Relaxed point defects in Cd4ZnS5 (R3m)

Each is one defect in a periodic cell, named by the atoms that it adds and removes. Nearby atoms may have rearranged, and its site needn't be the most stable one. Unless it was free, the lattice is the bulk crystal's, which may come from another functional.

Cd in place of one S atom (Cd29S34Zn7, charge -4), relaxed in r2SCAN+rVV10:
70
Lattice="-8.115 -7.0278 0 2.0287 -10.5416 0 0 -2.3426 16.7284" pbc="T T T"
Cd -1.903 -3.451 0.045
Cd -1.92 -10.484 0.071
Cd -4.043 -6.979 0.076
Cd -5.869 -17.403 0.89
Cd -5.936 -14.947 2.331
S -3.726 -13.698 2.366
S -6.01 -10.866 2.473
S -0.096 -6.771 2.465
S -2.193 -3.605 2.546
S -1.83 -10.5 2.578
S -4.037 -7.191 2.584
Cd -6.397 -8.377 2.697
Cd 0.265 -11.808 3.422
Cd -4.252 -4.859 3.43
Cd -1.898 -8.169 3.471
Cd -0.074 -4.504 3.504
Cd -3.865 -11.503 3.579
Cd -5.965 -17.055 3.929
S -6.134 -8.267 5.901
S -2.066 -8.235 6.026
S -4.144 -4.747 5.993
S -0.065 -4.677 6.026
S -6.182 -15.244 6.061
S -4.113 -11.754 6.073
S -0.153 -11.816 6.15
Zn -4.168 -16.491 6.562
Zn -6.161 -12.939 6.603
Zn -4.153 -9.364 6.62
Zn -0.033 -9.449 6.642
Zn -2.088 -5.893 6.591
Zn -0.037 -2.3 6.614
Zn -2.112 -12.973 6.711
S -4.113 -16.453 8.922
S -2.072 -5.867 8.929
S -2.127 -12.967 9.043
S -6.151 -12.896 8.953
S -4.083 -9.401 8.962
S -0.068 -9.411 8.992
S -0.01 -2.372 8.958
Cd -4.099 -7.051 9.83
Cd -6.139 -17.607 9.869
Cd -4.176 -14.136 9.882
Cd -6.106 -10.572 9.893
Cd -2.079 -10.606 9.904
Cd -0.058 -7.057 9.856
Cd -2.047 -3.526 9.853
S -4.057 -7.022 12.343
S -6.094 -17.617 12.382
S -4.084 -14.065 12.396
S -6.095 -10.569 12.404
S -2.004 -10.585 12.424
S -0.006 -7.011 12.374
S -1.973 -3.509 12.361
Cd -1.991 -15.207 13.246
Cd -6.116 -15.275 13.293
Cd -6.064 -8.219 13.337
Cd -2.034 -8.215 13.282
Cd -4.057 -11.717 13.368
Cd 0.018 -11.756 13.462
Cd 0 -4.701 13.453
S -1.894 -15.145 15.742
S -6.061 -15.255 15.793
S -6.079 -8.213 15.812
S -2.022 -8.147 15.79
S 0.222 -11.809 15.945
S -4.007 -11.708 15.876
S 0.048 -4.47 15.925
Cd -3.902 -16.38 16.592
Cd -6.117 -12.886 16.688
Cd -0.036 -9.426 16.686

Cd in place of one S atom (Cd29S34Zn7, charge +1, atomic moments summing to 0.5 μB), relaxed in r2SCAN+rVV10:
70
Lattice="-8.115 -7.0278 0 2.0287 -10.5416 0 0 -2.3426 16.7284" pbc="T T T"
Cd -4.043 -14.054 0.002
Cd -8.11 -7.046 0.004
Cd -0.005 -7.022 0.012
S -6.083 -17.615 2.546
S -4.025 -14.051 2.545
S -6.075 -10.538 2.488
S -2.026 -10.54 2.51
S -4.055 -7.031 2.5
S -2.021 -3.505 2.502
S -0.012 -7.016 2.556
Cd -6.071 -15.252 3.27
Cd -4.061 -11.694 3.415
Cd -0.027 -11.725 3.443
Cd -6.05 -8.215 3.442
Cd -2.045 -8.215 3.434
Cd -4.017 -4.709 3.426
Cd 0.015 -4.652 3.407
S -0.038 -4.561 5.949
S -4.029 -11.7 5.961
S -0.071 -11.702 5.976
S -6.102 -8.254 5.975
S -2.199 -8.167 5.965
S -3.901 -4.683 5.951
Cd -6.102 -15.298 6.191
Zn -0.407 -9.46 6.646
Zn -5.782 -5.964 6.565
Zn -2.022 -12.946 6.655
Zn -6.123 -12.298 6.727
Zn -4.129 -9.381 6.654
Zn -1.973 -5.851 6.671
Zn -0.056 -2.246 6.658
S -4.034 -16.424 8.885
S -6.079 -12.94 8.899
S -2.014 -12.875 8.949
S 0.023 -9.382 8.908
S -4.057 -9.404 8.961
S -2.036 -5.867 8.966
S 0.013 -2.371 8.954
Cd -6.052 -17.597 9.849
Cd -4.012 -14.095 9.837
Cd -6.077 -10.577 9.895
Cd -2.01 -10.542 9.897
Cd -4.061 -7.06 9.889
Cd -0.024 -7.048 9.862
Cd -2.026 -3.522 9.88
S -4.067 -14.062 12.347
S -6.077 -17.572 12.36
S -6.086 -10.55 12.392
S -2.011 -10.54 12.398
S -4.052 -7.036 12.396
S 0.015 -7.034 12.368
S -2.034 -3.51 12.388
Cd -6.079 -15.24 13.3
Cd -2.041 -15.225 13.287
Cd -4.044 -11.727 13.279
Cd 0.022 -11.713 13.313
Cd -6.087 -8.203 13.306
Cd -2.012 -8.195 13.307
Cd -0.009 -4.695 13.291
S -6.083 -15.243 15.82
S -2.03 -15.221 15.806
S -4.049 -11.716 15.796
S 0.015 -11.706 15.834
S -6.093 -8.197 15.826
S -2.025 -8.196 15.822
S 0.003 -4.689 15.806
Cd -6.077 -12.89 16.689
Cd -2.023 -12.883 16.712
Cd -4.058 -9.378 16.704
Cd -2.029 -5.851 16.709

Cd in place of one S atom (Cd29S34Zn7, charge +3, atomic moments summing to 0.5 μB), relaxed in r2SCAN+rVV10:
70
Lattice="-8.115 -7.0278 0 2.0287 -10.5416 0 0 -2.3426 16.7284" pbc="T T T"
Cd -2.029 -3.517 0.001
S -6.096 -17.643 2.546
S -3.993 -14.031 2.537
S -2.048 -10.552 2.499
S -6.085 -10.522 2.489
S -4.04 -7.043 2.508
S -0.054 -6.985 2.545
S -2.033 -3.518 2.522
Cd -6.084 -15.233 2.873
Cd -4.087 -11.683 3.384
Cd -0.057 -11.73 3.384
Cd -6.041 -8.201 3.392
Cd -2.041 -8.246 3.393
Cd -4.022 -4.733 3.389
Cd 0.02 -4.63 3.382
S -0.084 -11.776 5.943
S -3.998 -11.677 5.947
S -3.941 -4.719 5.947
S -0.016 -4.571 5.944
S -6.087 -8.27 5.955
S -2.107 -8.176 5.955
Zn -4.07 -9.381 6.602
Zn -2.042 -12.969 6.651
Zn -6.075 -12.178 6.74
Zn -0.61 -9.707 6.741
Zn -5.476 -6.211 6.741
Zn -1.928 -5.84 6.658
Zn -0.067 -2.272 6.656
Cd -6.077 -15.215 7.393
S -4.127 -16.36 8.904
S -6.087 -12.954 8.904
S -1.991 -12.837 8.937
S -4.052 -9.37 8.917
S 0.078 -9.321 8.898
S -2.09 -5.842 8.943
S 0.016 -2.398 8.939
Cd -6.055 -10.498 9.942
Cd -2.062 -10.533 9.938
Cd -4.047 -7.071 9.939
Cd -2.031 -3.511 9.917
Cd -6.092 -17.708 9.971
Cd -3.939 -13.991 9.967
Cd -0.115 -6.95 9.967
S -6.083 -17.567 12.422
S -4.068 -14.051 12.418
S -6.082 -10.561 12.403
S -1.997 -10.518 12.399
S -4.1 -7.019 12.399
S 0 -7.036 12.417
S -2.03 -3.5 12.395
Cd -2.02 -15.216 13.319
Cd -4.027 -11.699 13.319
Cd -2.058 -8.175 13.322
Cd -0.015 -4.686 13.319
Cd -6.087 -15.23 13.351
Cd 0.008 -11.718 13.358
Cd -6.099 -8.225 13.359
S -2.003 -15.211 15.815
S -4.051 -11.711 15.813
S -2.064 -8.187 15.817
S 0.002 -4.72 15.814
S -6.085 -15.252 15.852
S 0.02 -11.698 15.86
S -6.107 -8.198 15.859
Cd -4.011 -16.379 16.701
Cd -6.07 -12.896 16.687
Cd -2.023 -12.873 16.699
Cd -4.072 -9.383 16.71
Cd -0.046 -9.342 16.707
Cd -0.004 -2.403 16.71

Cd in place of one S atom (Cd29S34Zn7, charge -1, atomic moments summing to 0.5 μB), relaxed in r2SCAN+rVV10:
70
Lattice="-8.115 -7.0278 0 2.0287 -10.5416 0 0 -2.3426 16.7284" pbc="T T T"
Cd -5.895 -13.256 1.278
S -6.077 -17.565 2.507
S -2.015 -10.539 2.478
S -4.022 -7.054 2.501
S -2.017 -3.522 2.477
S -6.079 -10.517 2.615
S 0.057 -7.069 2.589
S -4.073 -14.09 2.852
Cd 0.008 -11.728 3.402
Cd -3.997 -11.661 3.545
Cd -6.07 -8.153 3.461
Cd -2.002 -8.224 3.455
Cd -3.975 -4.737 3.454
Cd -0.026 -4.716 3.476
Cd -6.138 -15.349 3.69
S -0.006 -11.708 5.952
S -6.081 -8.191 6.001
S -2.044 -8.2 5.999
S -4.038 -4.689 6.002
S -0.011 -4.689 6.008
S -4.053 -11.685 6.071
S -6.101 -15.258 6.172
Zn -2.013 -12.884 6.638
Zn -0.001 -2.347 6.6
Zn -4.016 -16.415 6.666
Zn -6.095 -12.872 6.659
Zn -4.056 -9.353 6.681
Zn -0.047 -9.393 6.677
Zn -2.027 -5.864 6.658
S -2.009 -12.885 8.95
S 0.002 -2.373 8.901
S -4.026 -16.407 8.966
S -6.098 -12.876 8.965
S -4.063 -9.365 8.995
S -0.059 -9.397 8.979
S -2.028 -5.867 8.968
Cd -6.094 -17.59 9.761
Cd -4.055 -14.05 9.831
Cd -2.064 -10.575 9.941
Cd -6.1 -10.54 9.887
Cd -4.043 -7.03 9.923
Cd 0.002 -7.047 9.875
Cd -2.014 -3.519 9.869
S -6.078 -17.645 12.239
S -4.08 -14.071 12.326
S -6.095 -10.591 12.394
S 0.028 -7.08 12.37
S -4.074 -7.018 12.429
S -1.99 -3.5 12.382
S -2.052 -10.574 12.452
Cd -2.012 -15.171 13.277
Cd 0.051 -11.698 13.342
Cd -6.126 -8.248 13.299
Cd -2.04 -8.193 13.33
Cd -0.005 -4.755 13.332
Cd -6.04 -15.325 13.407
Cd -4.081 -11.776 13.355
Cd -4.492 -16.136 15.627
Cd 0.601 -8.745 15.74
S -2.115 -15.097 15.807
S -6.032 -8.154 15.823
S -4.248 -11.866 15.876
S 0.051 -11.377 15.853
S -1.96 -8.278 15.854
S -0.11 -4.615 15.852
Cd -1.973 -12.701 16.649
Cd -2.177 -5.899 16.648
Cd -6.352 -13.146 16.69
Cd 2.007 -12.76 16.676
Cd -4.053 -9.458 16.679

Zn in place of one S atom (Cd28S34Zn8, charge +2), loosely relaxed in r2SCAN+rVV10:
70
Lattice="-8.115 -7.0278 0 2.0287 -10.5416 0 0 -2.3426 16.7284" pbc="T T T"
Zn -6.074 -12.89 1.574
S -6.058 -17.657 2.488
S -4.162 -13.988 2.494
S -6.096 -10.657 2.473
S -1.971 -10.471 2.486
S -4.062 -7.037 2.479
S 0.112 -6.966 2.481
S -2.118 -3.506 2.478
Cd -0.004 -11.724 3.468
Cd -6.053 -8.22 3.468
Cd -2.028 -8.159 3.459
Cd -4.081 -4.724 3.456
Cd -6.094 -15.409 3.56
Cd -3.919 -11.605 3.557
Cd -0.142 -4.597 3.555
S -6.094 -15.23 6.031
S -4.052 -11.7 6.032
S 0.005 -11.704 5.982
S -6.08 -8.214 5.978
S -2.016 -8.169 5.969
S -4.095 -4.67 5.964
S -0.016 -4.682 6.028
Zn -2.008 -12.874 6.643
Zn -2.065 -5.838 6.646
Zn -4.062 -16.41 6.654
Zn -6.085 -12.881 6.651
Zn -4.031 -9.351 6.65
Zn -0.014 -9.377 6.66
Zn 0.004 -2.337 6.65
S -1.995 -12.871 8.946
S -2.077 -5.835 8.949
S -4.069 -16.4 8.963
S -6.087 -12.894 8.963
S -4.048 -9.359 8.952
S -0.007 -9.358 8.969
S 0.007 -2.363 8.952
Cd -6.1 -17.601 9.818
Cd -4.019 -14.04 9.804
Cd -6.065 -10.547 9.84
Cd -0.047 -6.997 9.808
Cd -2.032 -10.539 9.859
Cd -4.077 -7.034 9.872
Cd -2.019 -3.51 9.885
S -6.094 -17.63 12.377
S -3.995 -14.021 12.367
S -2.038 -10.558 12.384
S -6.09 -10.532 12.368
S -4.044 -7.025 12.395
S -0.06 -6.991 12.373
S -2.027 -3.506 12.406
Cd -6.081 -15.223 12.735
Cd -1.999 -15.248 13.309
Cd -4.077 -11.683 13.303
Cd -0.035 -11.722 13.321
Cd -6.055 -8.207 13.286
Cd -2.045 -8.236 13.3
Cd 0.011 -4.648 13.302
S -2.102 -15.136 15.838
S -4.175 -11.801 15.831
S 0.118 -11.614 15.847
S -1.964 -8.28 15.831
S -6.107 -8.111 15.82
S 0.024 -4.814 15.827
Cd -6.121 -13.269 16.487
Cd 0.278 -9.19 16.512
Cd -4.228 -16.257 16.551
Cd -1.986 -12.739 16.682
Cd -8.056 -9.469 16.688
Cd -4.092 -9.407 16.677
Cd -2.117 -5.897 16.67

Zn in place of one S atom (Cd28S34Zn8, charge +4), relaxed in r2SCAN+rVV10:
70
Lattice="-8.115 -7.0278 0 2.0287 -10.5416 0 0 -2.3426 16.7284" pbc="T T T"
S -4.009 -14.11 2.435
S -6.159 -10.564 2.444
S -0.005 -7.041 2.439
S -2.017 -3.511 2.439
S -2.032 -10.497 2.453
S -4.041 -7.013 2.459
Cd -4.078 -11.732 3.232
Cd -2 -8.178 3.388
Cd -4.023 -4.709 3.383
Cd -0.051 -4.702 3.383
Cd -6.073 -14.724 3.555
Cd -0.439 -11.958 3.564
Cd -5.637 -8.469 3.556
Zn -6.068 -17.574 5.619
S -4.069 -11.717 5.84
S -2.044 -8.154 5.919
S -4.001 -4.7 5.913
S -0.043 -4.721 5.911
S -6.054 -15.347 5.964
S 0.096 -11.624 5.966
S -6.184 -8.184 5.972
Zn -2.024 -5.867 6.714
Zn -3.784 -16.393 6.762
Zn -2.46 -13.148 6.78
Zn -6.108 -12.383 6.784
Zn -3.646 -9.601 6.771
Zn -0.131 -9.147 6.76
Zn -0.114 -2.573 6.767
S -6.071 -12.918 8.94
S -2.005 -12.834 8.931
S -4.125 -9.373 8.931
S -4.062 -16.385 8.979
S -0.009 -9.375 8.979
S -2.035 -5.848 8.963
S 0.002 -2.35 8.988
Cd -6.089 -17.572 9.908
Cd -4.006 -14.033 9.901
Cd -6.112 -10.598 9.94
Cd -2.078 -10.489 9.899
Cd -4.052 -7.028 9.879
Cd -0.019 -7.024 9.882
Cd -2.038 -3.52 9.906
S -6.078 -17.582 12.392
S -4.05 -14.043 12.372
S -6.099 -10.532 12.414
S -2.063 -10.518 12.37
S 0.01 -7.054 12.358
S -4.016 -7.011 12.356
S -2.022 -3.491 12.389
Cd -6.067 -15.231 13.238
Cd -2.022 -15.219 13.241
Cd -0.04 -11.676 13.228
Cd -6.03 -8.167 13.231
Cd -0.013 -4.731 13.227
Cd -4.065 -11.714 13.268
Cd -2.015 -8.191 13.284
S -6.083 -15.196 15.76
S -2.055 -15.241 15.761
S -4.029 -11.73 15.785
S -0.052 -11.665 15.782
S -6.018 -8.183 15.783
S -2.033 -8.201 15.799
S -0.018 -4.753 15.78
Cd 0 -2.345 16.045
Cd -4.094 -16.382 16.604
Cd -6.053 -12.866 16.612
Cd -2.02 -12.933 16.623
Cd -4.024 -9.417 16.636
Cd 0.025 -9.318 16.612
Cd -2.085 -5.865 16.616

Zn in place of one S atom (Cd28S34Zn8, charge -2), relaxed in r2SCAN+rVV10:
70
Lattice="-8.115 -7.0278 0 2.0287 -10.5416 0 0 -2.3426 16.7284" pbc="T T T"
Zn -5.87 -13.309 1.227
S -6.059 -17.57 2.515
S -6.055 -10.53 2.522
S -1.99 -10.512 2.491
S -4.003 -7.064 2.537
S 0.15 -7.038 2.485
S -2.008 -3.543 2.493
S -4.064 -14.055 2.738
Cd 0.021 -11.739 3.384
Cd -6.057 -8.208 3.436
Cd -1.906 -8.169 3.407
Cd -4.014 -4.72 3.435
Cd 0.034 -4.707 3.423
Cd -4.009 -11.657 3.482
Cd -6.075 -15.319 3.624
S 0 -11.712 5.948
S -4.044 -11.689 6.029
S -6.076 -8.205 5.992
S -2.017 -8.192 5.972
S -4.041 -4.695 6.001
S 0.004 -4.693 5.976
S -6.087 -15.255 6.123
Zn -6.078 -12.876 6.644
Zn -2.013 -12.888 6.627
Zn -2.018 -5.859 6.648
Zn 0.002 -2.356 6.602
Zn -4.02 -16.423 6.659
Zn -4.033 -9.357 6.656
Zn -0.024 -9.392 6.666
S -2.024 -12.881 8.943
S 0.002 -2.362 8.908
S -4.043 -16.407 8.963
S -6.097 -12.879 8.952
S -4.054 -9.359 8.973
S -0.046 -9.389 8.972
S -2.024 -5.857 8.959
Cd -6.1 -17.588 9.829
Cd -4.064 -14.053 9.865
Cd -2.055 -10.566 9.944
Cd -6.09 -10.542 9.883
Cd -4.046 -7.018 9.918
Cd -0.001 -7.039 9.902
Cd -2.022 -3.508 9.877
S -6.084 -17.574 12.301
S -4.102 -14.067 12.351
S -6.107 -10.582 12.385
S -2.067 -10.558 12.449
S 0.051 -7.078 12.383
S -4.071 -7.007 12.417
S -2.012 -3.475 12.382
Cd -2.034 -15.168 13.312
Cd -6.13 -8.231 13.311
Cd -0.028 -4.75 13.35
Cd -4.094 -11.763 13.383
Cd 0.045 -11.672 13.365
Cd -2.023 -8.171 13.35
Cd -6.006 -15.287 13.629
Cd -4.444 -16.19 15.849
S -2.044 -15.11 15.828
S -6.021 -8.232 15.819
S -4.295 -11.98 15.888
S -0.007 -11.309 15.866
Cd 0.483 -8.669 15.873
S -2.124 -8.317 15.864
S -0.139 -4.525 15.853
Cd -6.472 -13.302 16.567
Cd -1.982 -12.722 16.646
Cd -2.117 -5.927 16.644
Cd 1.957 -12.685 16.671
Cd -4.128 -9.592 16.712

Zn in place of one S atom (Cd28S34Zn8, charge -4), relaxed in r2SCAN+rVV10:
70
Lattice="-8.115 -7.0278 0 2.0287 -10.5416 0 0 -2.3426 16.7284" pbc="T T T"
Cd -1.899 -3.492 0.008
Cd 1.969 -10.389 0.061
Cd 0.23 -7.238 0.076
Cd -3.859 -6.811 0.125
Zn -6.156 -12.54 0.243
S -4.104 -14.091 2.328
S -6.157 -10.582 2.391
S -2.155 -10.605 2.528
S -6.135 -17.543 2.582
S -4.151 -7.023 2.616
S -2.062 -3.54 2.559
S -0.182 -7.152 2.749
Cd -6.084 -15.153 3.432
Cd -4.213 -11.814 3.396
Cd -0.074 -11.718 3.407
Cd -6.168 -8.328 3.421
Cd -0.001 -4.737 3.416
Cd -4.18 -4.623 3.443
Cd -2.202 -8.307 3.554
S -6.095 -15.231 5.991
S -4.095 -11.724 5.962
S -0.016 -11.708 5.967
S -6.109 -8.19 5.986
S -4.068 -4.693 6.006
S -0.021 -4.686 5.992
S -2.076 -8.235 6.086
Zn -4.066 -16.401 6.643
Zn -6.115 -12.897 6.636
Zn -2.049 -12.888 6.595
Zn -4.109 -9.394 6.642
Zn 0.003 -9.378 6.639
Zn -0.008 -2.337 6.616
Zn -2.027 -5.869 6.653
S -2.038 -12.87 8.916
S -0.015 -2.307 8.941
S -4.068 -16.415 8.964
S -6.101 -12.922 8.952
S -4.081 -9.376 8.962
S 0.048 -9.352 8.953
S -1.994 -5.885 8.98
Cd -6.12 -10.572 9.835
Cd -1.997 -10.518 9.827
Cd -2.039 -3.519 9.843
Cd -4.048 -14.067 9.906
Cd -4.049 -7.024 9.907
Cd -6.085 -17.567 10.021
Cd 0.018 -7.053 10.045
S -6.062 -10.554 12.336
S -1.913 -10.475 12.324
S -4.061 -14.08 12.394
S -3.986 -7.039 12.42
S -2.013 -3.48 12.353
S -6.044 -17.354 12.499
S 0.252 -7.136 12.53
Cd -3.94 -11.702 13.174
Cd -6.11 -8.185 13.244
Cd -0.004 -4.749 13.241
Cd 0.121 -11.662 13.329
Cd -2.012 -15.2 13.354
Cd -1.899 -8.15 13.375
Cd -5.834 -15.06 14.221
S -3.794 -11.399 15.68
S -0.068 -4.458 15.739
S -0.179 -11.87 15.831
S -6.008 -8.492 15.752
S -2.035 -15.431 15.857
S -1.798 -8.182 15.881
Cd -5.949 -12.66 15.965
Cd -4.411 -16.576 16.164
Cd -2.256 -13.1 16.705

Zn in place of one S atom (Cd28S34Zn8, charge +1, atomic moments summing to 0.5 μB), relaxed in r2SCAN+rVV10:
70
Lattice="-8.115 -7.0278 0 2.0287 -10.5416 0 0 -2.3426 16.7284" pbc="T T T"
Cd -3.938 -14.056 0.03
Zn -6.014 -12.915 1.528
S -6.071 -10.66 2.361
S 0.136 -6.97 2.362
S -6.05 -17.659 2.494
S -1.94 -10.483 2.477
S -4.039 -7.07 2.481
S -2.065 -3.542 2.473
S -4.093 -14.018 2.623
Cd -6.047 -8.269 3.436
Cd -1.954 -8.151 3.422
Cd -6.14 -15.385 3.53
Cd 0.013 -11.763 3.46
Cd -3.946 -11.559 3.52
Cd -4.006 -4.765 3.491
Cd -0.049 -4.645 3.509
S -1.997 -8.182 5.947
S -6.091 -15.238 6.017
S -4.048 -11.693 6.01
S -0.006 -11.725 5.983
S -6.077 -8.222 5.961
S -4.069 -4.69 5.993
S 0.001 -4.681 6.007
Zn -6.075 -12.883 6.646
Zn -4.027 -9.352 6.649
Zn -4.056 -16.423 6.651
Zn -2.025 -12.886 6.665
Zn 0.002 -9.394 6.657
Zn -2.028 -5.861 6.653
Zn 0.004 -2.335 6.659
S -4.072 -16.403 8.957
S -6.09 -12.869 8.954
S -2.071 -12.897 8.973
S -0.024 -9.378 8.96
S -4.062 -9.35 8.953
S -2.043 -5.836 8.954
S -0.013 -2.3 8.968
Cd -0.009 -7.026 9.83
Cd -6.104 -17.531 9.918
Cd -4.098 -14.076 9.908
Cd -2.051 -10.551 9.868
Cd -6.1 -10.523 9.854
Cd -4.061 -7.014 9.872
Cd -2.039 -3.493 9.858
S -0.094 -6.992 12.344
S -6.143 -17.438 12.446
S -4.209 -14.074 12.44
S -0.076 -14.007 12.385
S -6.15 -10.504 12.381
S -2.081 -10.521 12.39
S -4.114 -6.981 12.391
Cd -2.114 -15.176 13.282
Cd -4.111 -11.696 13.262
Cd -0.033 -11.676 13.294
Cd -6.157 -8.154 13.259
Cd -2.102 -8.17 13.302
Cd -0.081 -4.657 13.274
Cd -6.259 -15.133 13.527
S -2.011 -15.125 15.833
S -4.189 -11.877 15.803
S 0.127 -11.54 15.832
S -1.969 -8.322 15.836
S -6.078 -8.16 15.815
S 0.066 -4.78 15.808
Cd -6.135 -13.496 16.135
Cd 0.488 -9.029 16.122
Cd -2.027 -5.928 16.649
Cd -1.965 -12.709 16.666
Cd -4.08 -9.497 16.668
Cd -8.09 -9.44 16.685

Zn in place of one S atom (Cd28S34Zn8, charge +3, atomic moments summing to 0.5 μB), relaxed in r2SCAN+rVV10:
70
Lattice="-8.115 -7.0278 0 2.0287 -10.5416 0 0 -2.3426 16.7284" pbc="T T T"
S -4.068 -14.114 2.484
S -6.131 -10.519 2.48
S -2.005 -10.543 2.49
S 0.005 -7.09 2.491
S -4.076 -6.974 2.501
S -1.964 -3.483 2.496
Cd -4.078 -11.734 3.306
Cd -2.057 -8.202 3.401
Cd 0.011 -4.743 3.408
Cd -4.014 -4.632 3.407
Cd -6.088 -15.134 3.459
Cd -0.107 -11.773 3.464
Cd -5.92 -8.276 3.468
Zn -6.082 -17.563 5.024
S -4.067 -11.709 5.881
S -2.01 -8.175 5.939
S -4.05 -4.718 5.94
S -0.039 -4.68 5.94
S -6.067 -15.353 5.99
S 0.115 -11.619 5.983
S -6.206 -8.155 5.982
Zn -3.936 -16.384 6.743
Zn -2.357 -13.097 6.73
Zn -6.115 -12.505 6.731
Zn -3.747 -9.522 6.716
Zn -0.074 -9.266 6.748
Zn -2.03 -5.865 6.677
Zn -0.043 -2.459 6.745
S -6.069 -12.917 8.937
S -2.006 -12.84 8.93
S -4.122 -9.367 8.925
S -2.029 -5.847 8.945
S -4.052 -16.384 8.996
S -0.016 -9.373 8.999
S 0.002 -2.354 8.999
Cd -6.086 -17.57 9.892
Cd -4.011 -14.035 9.896
Cd -6.106 -10.591 9.917
Cd -2.082 -10.499 9.884
Cd -4.04 -7.026 9.866
Cd -0.014 -7.021 9.869
Cd -2.039 -3.523 9.892
S -6.083 -17.582 12.394
S -4.056 -14.047 12.381
S -6.099 -10.538 12.408
S -2.073 -10.522 12.371
S 0.005 -7.06 12.36
S -4.014 -7.012 12.358
S -2.031 -3.497 12.391
Cd -0.044 -11.679 13.235
Cd -6.035 -8.169 13.23
Cd -0.016 -4.733 13.231
Cd -6.075 -15.235 13.262
Cd -2.029 -15.223 13.268
Cd -4.071 -11.719 13.292
Cd -2.019 -8.197 13.305
S -6.085 -15.206 15.785
S -2.045 -15.245 15.79
S -4.031 -11.721 15.809
S -0.051 -11.669 15.79
S -6.014 -8.173 15.784
S -2.025 -8.2 15.821
S -0.014 -4.757 15.785
Cd 0.008 -2.346 16.077
Cd -4.086 -16.378 16.672
Cd -6.052 -12.874 16.664
Cd -2.024 -12.929 16.674
Cd -4.025 -9.405 16.691
Cd 0.024 -9.329 16.681
Cd -2.073 -5.868 16.687

Zn in place of one S atom (Cd28S34Zn8, charge -1, atomic moments summing to 0.5 μB), relaxed in r2SCAN+rVV10:
70
Lattice="-8.115 -7.0278 0 2.0287 -10.5416 0 0 -2.3426 16.7284" pbc="T T T"
Zn -5.979 -13.202 1.351
S -6.063 -17.577 2.503
S -1.999 -10.505 2.486
S -4.011 -7.024 2.502
S 0.128 -7.018 2.493
S -2.049 -3.516 2.48
S -4.125 -14.035 2.607
S -6.075 -10.524 2.609
Cd 0.012 -11.719 3.407
Cd -1.95 -8.166 3.414
Cd -4.057 -4.688 3.427
Cd -3.988 -11.671 3.505
Cd -6.047 -8.16 3.457
Cd -0.037 -4.689 3.462
Cd -6.09 -15.33 3.62
S -4.047 -11.696 6.035
S -0.004 -11.707 5.957
S -6.073 -8.193 6
S -2.025 -8.188 5.964
S -4.052 -4.68 5.978
S -0.011 -4.686 5.995
S -6.088 -15.246 6.11
Zn -6.091 -12.87 6.649
Zn -2.014 -12.882 6.647
Zn 0.003 -2.344 6.607
Zn -4.022 -16.412 6.663
Zn -4.037 -9.357 6.659
Zn -0.03 -9.384 6.661
Zn -2.028 -5.86 6.65
S 0.002 -2.37 8.911
S -4.031 -16.404 8.963
S -6.094 -12.879 8.956
S -2.018 -12.889 8.96
S -4.051 -9.366 8.975
S -0.045 -9.387 8.965
S -2.026 -5.864 8.962
Cd -6.092 -17.587 9.789
Cd -4.063 -14.054 9.864
Cd -2.049 -10.568 9.937
Cd -6.089 -10.54 9.88
Cd -4.043 -7.03 9.917
Cd 0.005 -7.042 9.889
Cd -2.016 -3.519 9.883
S -6.082 -17.62 12.27
S -4.11 -14.089 12.361
S -6.098 -10.585 12.391
S -2.06 -10.577 12.45
S 0.046 -7.092 12.385
S -4.066 -7.024 12.427
S -2.006 -3.51 12.399
Cd -2.035 -15.184 13.299
Cd 0.044 -11.698 13.343
Cd -6.124 -8.239 13.306
Cd -2.027 -8.195 13.34
Cd -0.005 -4.76 13.333
Cd -4.09 -11.78 13.363
Cd -6.05 -15.333 13.513
Cd -4.54 -16.135 15.815
S -2.143 -15.122 15.829
S -6.039 -8.156 15.828
S -4.262 -11.88 15.886
S 0.053 -11.416 15.861
Cd 0.616 -8.8 15.87
S -1.95 -8.296 15.864
S -0.083 -4.665 15.858
Cd -2.178 -5.909 16.644
Cd -6.333 -13.237 16.705
Cd 2.016 -12.809 16.665
Cd -1.985 -12.718 16.65
Cd -4.059 -9.464 16.675
